Relaxed structures: Fm-3m Rh(110) on Pm-3m TiTc(110)

4 cells of Rh(110) on 3 of TiTc(110), with [1-10] along [1-11]; the film is strained by −0.3% and −0.3% in the plane and +0.4% along its normal. The learned potential PET-MAD placed the film on the substrate, for up to three pairs of terminations. DFT then relaxed up to 6 Å on each side of the interface, with the rest of the substrate held and the rest of the film rigid, and the same atoms of each slab alone.

The interface (Rh36Tc18Ti18), relaxed in r2SCAN+rVV10:
72
Lattice="3.088 4.3672 0 -6.1761 4.3672 0 0 0 38.4" pbc="T T F"
Tc -4.63 4.365 7.514
Tc -1.542 4.365 7.514
Tc 1.546 4.365 7.514
Ti 0.002 2.178 7.575
Ti -3.086 6.545 7.575
Ti 0.002 6.545 7.575
Tc -1.541 2.183 9.642
Tc -4.629 6.55 9.642
Tc -1.541 6.55 9.642
Ti -6.172 4.366 9.661
Ti -3.084 4.366 9.661
Ti 0.004 4.366 9.661
Ti -0.002 2.183 11.821
Tc -4.632 4.367 11.818
Tc -1.544 4.367 11.818
Tc 1.544 4.367 11.818
Ti -3.09 6.55 11.821
Ti -0.002 6.55 11.821
Tc -1.559 2.191 13.98
Tc 1.541 2.186 14.004
Ti -3.103 4.393 14.003
Ti -0.011 4.372 13.966
Ti 3.083 4.363 13.995
Tc -1.561 6.566 14.013
Ti -0.001 2.182 16.103
Ti -0.051 6.568 16.102
Tc -1.6 4.382 16.166
Tc 1.544 4.381 16.152
Ti -3.101 6.59 16.227
Tc -4.644 4.399 16.263
Tc -1.653 2.156 18.201
Ti -0.061 4.305 18.161
Ti -0.054 0.16 18.426
Tc 1.52 2.302 18.416
Ti -3.076 4.387 18.427
Tc -1.497 6.545 18.47
Rh 0.365 5.296 20.324
Rh -1.145 3.089 20.363
Rh -4.408 5.124 20.401
Rh -2.871 7.303 20.378
Rh -3.542 3.009 21.624
Rh -1.991 5.173 21.629
Rh -0.483 0.819 21.657
Rh 1.071 3.018 21.655
Rh -1.248 3.01 23.017
Rh -4.317 5.204 23.015
Rh 0.295 5.199 23.008
Rh -2.776 7.387 23
Rh -0.473 0.836 24.349
Rh -3.562 3.02 24.346
Rh 1.074 3.019 24.346
Rh -2.015 5.201 24.343
Rh -1.243 3.017 25.702
Rh -4.331 5.201 25.702
Rh 0.301 5.201 25.702
Rh -2.787 7.385 25.702
Rh -0.471 0.833 26.997
Rh -3.559 3.017 26.997
Rh 1.073 3.017 26.997
Rh -2.015 5.2 26.997
Rh -1.24 3.018 28.37
Rh -4.328 5.201 28.37
Rh 0.304 5.201 28.37
Rh -2.784 7.385 28.37
Rh -0.469 0.832 29.732
Rh -3.557 3.015 29.732
Rh 1.075 3.015 29.732
Rh -2.013 5.199 29.732
Rh -1.24 3.014 30.94
Rh -4.328 5.197 30.94
Rh 0.304 5.197 30.94
Rh -2.784 7.381 30.94

The strained slab of Fm-3m Rh(110) alone (Rh36), relaxed in r2SCAN+rVV10:
36
Lattice="3.088 4.3672 0 -6.1761 4.3672 0 0 0 24" pbc="T T F"
Rh -1.282 3.071 6.75
Rh -4.37 5.254 6.75
Rh 0.262 5.254 6.75
Rh -2.826 7.438 6.75
Rh -0.51 0.887 7.971
Rh -3.598 3.071 7.971
Rh 1.034 3.071 7.971
Rh -2.054 5.255 7.971
Rh -1.282 3.071 9.322
Rh -4.37 5.255 9.322
Rh 0.262 5.255 9.322
Rh -2.826 7.438 9.322
Rh -0.51 0.888 10.681
Rh -3.598 3.071 10.681
Rh 1.034 3.071 10.681
Rh -2.054 5.255 10.681
Rh -1.282 3.072 12.011
Rh -4.37 5.255 12.011
Rh 0.262 5.255 12.011
Rh -2.826 7.439 12.011
Rh -0.51 0.887 13.307
Rh -3.598 3.071 13.307
Rh 1.034 3.071 13.307
Rh -2.054 5.254 13.307
Rh -1.28 3.072 14.679
Rh -4.368 5.255 14.679
Rh 0.264 5.256 14.679
Rh -2.824 7.439 14.679
Rh -0.509 0.886 16.041
Rh -3.597 3.069 16.041
Rh 1.035 3.069 16.041
Rh -2.053 5.253 16.041
Rh -1.279 3.068 17.249
Rh -4.367 5.252 17.249
Rh 0.265 5.252 17.249
Rh -2.823 7.435 17.249
